Relaxed structures from a DFT study of CHF3 adsorbed on bare β-Si3N4(0001)

They can include metastable forms and reference structures, such as a clean host or a free molecule. Learned potentials proposed many of the starting structures, and made any amorphous part.

A slab (CF3H19N60Si45), relaxed in r2SCAN+rVV10 with the first 60 atoms held:
128
Lattice="13.1581 0 0 -6.5791 11.3953 0 0 0 24" pbc="T T F"
H 10.907 0.976 5
H 6.859 1.361 5
H 1.971 1.461 5
H 4.328 4.775 5
H 0.28 5.159 5
H 8.55 5.26 5
H -2.251 8.573 5
H 6.859 8.957 5
H 1.971 9.058 5
H 4.546 1.866 5.36
H -0.657 2.727 5.36
H 9.268 3.005 5.359
H -2.033 5.664 5.36
H 5.922 6.525 5.36
H 2.689 6.803 5.359
H 4.546 9.463 5.36
H -0.657 10.323 5.36
H -3.89 10.602 5.359
N 8.772 0 6.197
Si 10.487 0.212 6.197
Si 7.731 1.379 6.197
Si 1.52 2.207 6.197
N -0.203 2.392 6.197
N 4.609 2.426 6.197
N 8.752 2.779 6.197
N 2.193 3.798 6.197
Si 3.908 4.011 6.197
Si 1.152 5.177 6.197
Si 8.099 6.006 6.197
N -1.97 6.225 6.197
N 6.376 6.191 6.197
N 2.173 6.577 6.197
N -4.386 7.597 6.197
Si -2.672 7.809 6.197
Si 7.731 8.975 6.197
Si 1.52 9.804 6.197
N -0.203 9.989 6.197
N 4.609 10.023 6.197
N -4.406 10.375 6.197
N 4.386 0 7.649
N 10.985 1.02 7.649
N 1.97 1.372 7.649
N 6.782 1.406 7.649
Si 5.059 1.591 7.649
Si -1.152 2.42 7.649
Si 9.251 3.586 7.649
N -2.193 3.799 7.649
N 4.406 4.818 7.649
N 0.203 5.205 7.649
N 8.549 5.171 7.649
Si -1.52 5.389 7.649
Si 5.427 6.218 7.649
Si 2.672 7.384 7.649
N 4.386 7.597 7.649
N -2.173 8.617 7.649
N 1.97 8.969 7.649
N 6.782 9.003 7.649
Si 5.059 9.188 7.649
Si -1.152 10.017 7.649
Si -3.908 11.183 7.649
N 8.773 0 9.117
Si 10.502 0.186 9.073
Si 7.743 1.406 9.074
Si 1.494 2.213 9.071
N -0.232 2.359 9.112
N 4.655 2.418 9.112
N 8.738 2.823 9.115
N 2.198 3.805 9.119
Si 3.934 3.987 9.103
Si 1.17 5.201 9.069
Si 8.071 6.008 9.07
N -1.927 6.214 9.115
N 6.35 6.163 9.107
N 2.159 6.622 9.113
N -4.386 7.599 9.121
Si -2.654 7.781 9.073
Si 7.748 9.007 9.072
Si 1.487 9.807 9.07
N -0.233 9.952 9.113
N 4.655 10.014 9.116
N -4.42 10.419 9.113
N 10.903 1.025 10.55
N 6.812 1.319 10.542
N 2.025 1.441 10.537
N 0.24 5.135 10.543
N 8.6 5.24 10.545
N -2.254 8.625 10.544
N 6.819 8.936 10.549
N 2.018 9.04 10.546
Si 5.067 1.586 10.643
Si -1.166 2.403 10.639
Si 9.253 3.611 10.637
N -2.19 3.795 10.593
N 4.344 4.825 10.579
Si -1.493 5.373 10.636
Si 5.41 6.204 10.614
Si 2.665 7.414 10.624
N 4.385 7.6 10.606
Si 5.086 9.181 10.637
Si -1.178 10.007 10.632
Si -3.905 11.217 10.633
N -2.193 11.392 10.581
Si 7.939 1.475 11.792
Si 1.349 2.374 11.78
Si 1.39 5.243 11.782
Si 7.931 6.177 11.784
Si -2.691 7.574 11.795
Si -5.189 9.073 11.789
Si 1.32 9.964 11.786
Si 3.862 11.368 11.794
Si 3.955 3.838 11.938
N -0.233 2.372 12.033
N 4.671 2.402 12.033
N 8.756 2.828 12.041
N -1.932 6.189 12.043
N 6.349 6.241 12.019
N 2.186 6.618 12.032
N -0.258 9.966 12.042
N 4.63 9.983 12.049
N -4.388 10.432 12.043
N 2.205 3.796 12.246
N 8.763 0.005 12.259
N -4.369 7.609 12.263
H 4.191 6.809 13.222
F 4.452 4.725 13.422
C 4.269 6.14 14.074
F 3.199 5.989 14.787
F 5.319 6.227 14.819

A slab (CF3H19N60Si45), relaxed in r2SCAN+rVV10 with the first 60 atoms held:
128
Lattice="13.1581 0 0 -6.5791 11.3953 0 0 0 24" pbc="T T F"
H 10.907 0.976 5
H 6.859 1.361 5
H 1.971 1.461 5
H 4.328 4.775 5
H 0.28 5.159 5
H 8.55 5.26 5
H -2.251 8.573 5
H 6.859 8.957 5
H 1.971 9.058 5
H 4.546 1.866 5.36
H -0.657 2.727 5.36
H 9.268 3.005 5.359
H -2.033 5.664 5.36
H 5.922 6.525 5.36
H 2.689 6.803 5.359
H 4.546 9.463 5.36
H -0.657 10.323 5.36
H -3.89 10.602 5.359
N 8.772 0 6.197
Si 10.487 0.212 6.197
Si 7.731 1.379 6.197
Si 1.52 2.207 6.197
N -0.203 2.392 6.197
N 4.609 2.426 6.197
N 8.752 2.779 6.197
N 2.193 3.798 6.197
Si 3.908 4.011 6.197
Si 1.152 5.177 6.197
Si 8.099 6.006 6.197
N -1.97 6.225 6.197
N 6.376 6.191 6.197
N 2.173 6.577 6.197
N -4.386 7.597 6.197
Si -2.672 7.809 6.197
Si 7.731 8.975 6.197
Si 1.52 9.804 6.197
N -0.203 9.989 6.197
N 4.609 10.023 6.197
N -4.406 10.375 6.197
N 4.386 0 7.649
N 10.985 1.02 7.649
N 1.97 1.372 7.649
N 6.782 1.406 7.649
Si 5.059 1.591 7.649
Si -1.152 2.42 7.649
Si 9.251 3.586 7.649
N -2.193 3.799 7.649
N 4.406 4.818 7.649
N 0.203 5.205 7.649
N 8.549 5.171 7.649
Si -1.52 5.389 7.649
Si 5.427 6.218 7.649
Si 2.672 7.384 7.649
N 4.386 7.597 7.649
N -2.173 8.617 7.649
N 1.97 8.969 7.649
N 6.782 9.003 7.649
Si 5.059 9.188 7.649
Si -1.152 10.017 7.649
Si -3.908 11.183 7.649
N 8.771 -0.001 9.117
Si 10.504 0.188 9.074
Si 7.749 1.405 9.07
Si 1.485 2.197 9.102
N -0.234 2.356 9.112
N 4.655 2.416 9.113
N 8.735 2.822 9.112
N 2.196 3.791 9.119
Si 3.918 3.983 9.07
Si 1.169 5.196 9.071
Si 8.066 6.005 9.073
N -1.926 6.215 9.113
N 6.344 6.158 9.115
N 2.159 6.618 9.112
N -4.385 7.596 9.121
Si -2.653 7.779 9.072
Si 7.746 8.998 9.07
Si 1.489 9.804 9.073
N -0.234 9.954 9.116
N 4.654 10.014 9.115
N -4.417 10.411 9.108
N 10.894 1.039 10.542
N 6.82 1.329 10.547
N 4.327 4.821 10.543
N 0.235 5.123 10.537
N 8.596 5.236 10.544
N -2.25 8.618 10.549
N 6.817 8.924 10.545
N 2.015 9.037 10.55
N 4.389 -0.001 10.606
N 2.006 1.423 10.579
Si 5.087 1.581 10.625
Si -1.161 2.416 10.643
Si 9.255 3.613 10.632
N 10.962 3.8 10.58
Si -1.492 5.37 10.633
Si 5.4 6.203 10.637
Si 2.664 7.405 10.639
N 4.382 7.596 10.593
Si 5.08 9.174 10.637
Si -1.172 9.997 10.637
Si -3.911 11.205 10.615
Si 7.969 1.471 11.787
Si 3.845 3.771 11.782
Si 1.38 5.241 11.78
Si 7.904 6.14 11.796
Si -2.706 7.554 11.789
Si -5.195 9.036 11.784
Si 1.334 9.963 11.794
Si 3.886 11.379 11.792
Si 1.345 2.253 11.937
N -0.256 2.351 12.033
N 4.636 2.394 12.033
N 8.759 2.837 12.042
N -1.93 6.181 12.043
N 6.325 6.176 12.043
N 2.171 6.612 12.033
N -0.249 9.991 12.049
N 4.65 9.995 12.041
N -4.35 10.374 12.019
N 2.184 3.789 12.246
N 8.781 0.005 12.259
N 8.774 7.576 12.263
H 3.793 0.561 13.235
F 1.86 1.379 13.424
C 3.17 0.833 14.082
F 3.572 1.837 14.795
F -3.86 11.277 14.829

A slab (CF3H19N60Si45), relaxed in r2SCAN+rVV10 with the first 60 atoms held:
128
Lattice="13.1581 0 0 -6.5791 11.3953 0 0 0 24" pbc="T T F"
H 10.907 0.976 5
H 6.859 1.361 5
H 1.971 1.461 5
H 4.328 4.775 5
H 0.28 5.159 5
H 8.55 5.26 5
H -2.251 8.573 5
H 6.859 8.957 5
H 1.971 9.058 5
H 4.546 1.866 5.36
H -0.657 2.727 5.36
H 9.268 3.005 5.359
H -2.033 5.664 5.36
H 5.922 6.525 5.36
H 2.689 6.803 5.359
H 4.546 9.463 5.36
H -0.657 10.323 5.36
H -3.89 10.602 5.359
N 8.772 0 6.197
Si 10.487 0.212 6.197
Si 7.731 1.379 6.197
Si 1.52 2.207 6.197
N -0.203 2.392 6.197
N 4.609 2.426 6.197
N 8.752 2.779 6.197
N 2.193 3.798 6.197
Si 3.908 4.011 6.197
Si 1.152 5.177 6.197
Si 8.099 6.006 6.197
N -1.97 6.225 6.197
N 6.376 6.191 6.197
N 2.173 6.577 6.197
N -4.386 7.597 6.197
Si -2.672 7.809 6.197
Si 7.731 8.975 6.197
Si 1.52 9.804 6.197
N -0.203 9.989 6.197
N 4.609 10.023 6.197
N -4.406 10.375 6.197
N 4.386 0 7.649
N 10.985 1.02 7.649
N 1.97 1.372 7.649
N 6.782 1.406 7.649
Si 5.059 1.591 7.649
Si -1.152 2.42 7.649
Si 9.251 3.586 7.649
N -2.193 3.799 7.649
N 4.406 4.818 7.649
N 0.203 5.205 7.649
N 8.549 5.171 7.649
Si -1.52 5.389 7.649
Si 5.427 6.218 7.649
Si 2.672 7.384 7.649
N 4.386 7.597 7.649
N -2.173 8.617 7.649
N 1.97 8.969 7.649
N 6.782 9.003 7.649
Si 5.059 9.188 7.649
Si -1.152 10.017 7.649
Si -3.908 11.183 7.649
Si 10.479 0.209 9.068
Si 7.732 1.394 9.074
Si 1.499 2.187 9.13
N -0.215 2.363 9.099
N 4.663 2.409 9.129
N 8.742 2.788 9.092
Si 3.965 3.997 9.105
Si 1.175 5.181 9.074
Si 8.077 6.007 9.067
N -1.942 6.207 9.107
N 6.358 6.191 9.098
N 2.17 6.606 9.107
Si -2.623 7.789 9.132
Si 7.746 8.993 9.057
Si 1.486 9.805 9.072
N -0.233 9.977 9.108
N 4.612 10.03 9.086
N -4.396 10.383 9.105
N 2.179 11.394 9.123
N 2.238 3.787 9.163
N -4.384 7.598 9.179
N 10.9 1.051 10.522
N 10.967 3.778 10.541
N 0.226 5.111 10.515
N 8.556 5.13 10.498
N 2.029 9.035 10.54
N 6.75 9.008 10.451
N 6.81 1.334 10.554
N 1.959 1.357 10.607
Si -1.135 2.421 10.631
Si 9.285 3.541 10.602
N 4.451 4.859 10.609
Si -1.509 5.359 10.626
Si 5.441 6.321 10.593
Si 2.641 7.395 10.637
N 4.362 7.631 10.607
N -2.184 8.608 10.599
Si 5.021 9.229 10.593
Si -1.147 9.996 10.64
Si -3.91 11.193 10.555
Si 5.078 1.584 10.663
N -2.218 11.376 10.668
Si 10.508 0.032 11.807
Si 7.961 1.461 11.799
Si 3.83 3.78 11.806
Si 1.348 5.225 11.777
Si 8.213 6.076 11.809
Si 7.591 8.414 11.775
Si 1.392 9.986 11.791
N 6.654 6.719 11.85
N -0.264 2.342 12.023
N 4.649 2.421 12.045
N 8.754 2.834 12.037
N -1.921 6.139 12.019
N 2.154 6.596 12.019
N 4.67 10.021 12.032
N -4.539 10.118 11.986
N -0.182 10.103 12.01
Si 1.349 2.188 12.06
Si -2.444 7.677 12.062
N 2.171 3.79 12.223
N 8.828 0.027 12.267
N -4.205 7.517 12.288
C -4.009 10.384 13.112
F 1.914 1.382 13.321
F -2.077 8.591 13.311
H -3.177 11.057 13.292
F -4.469 9.814 14.195
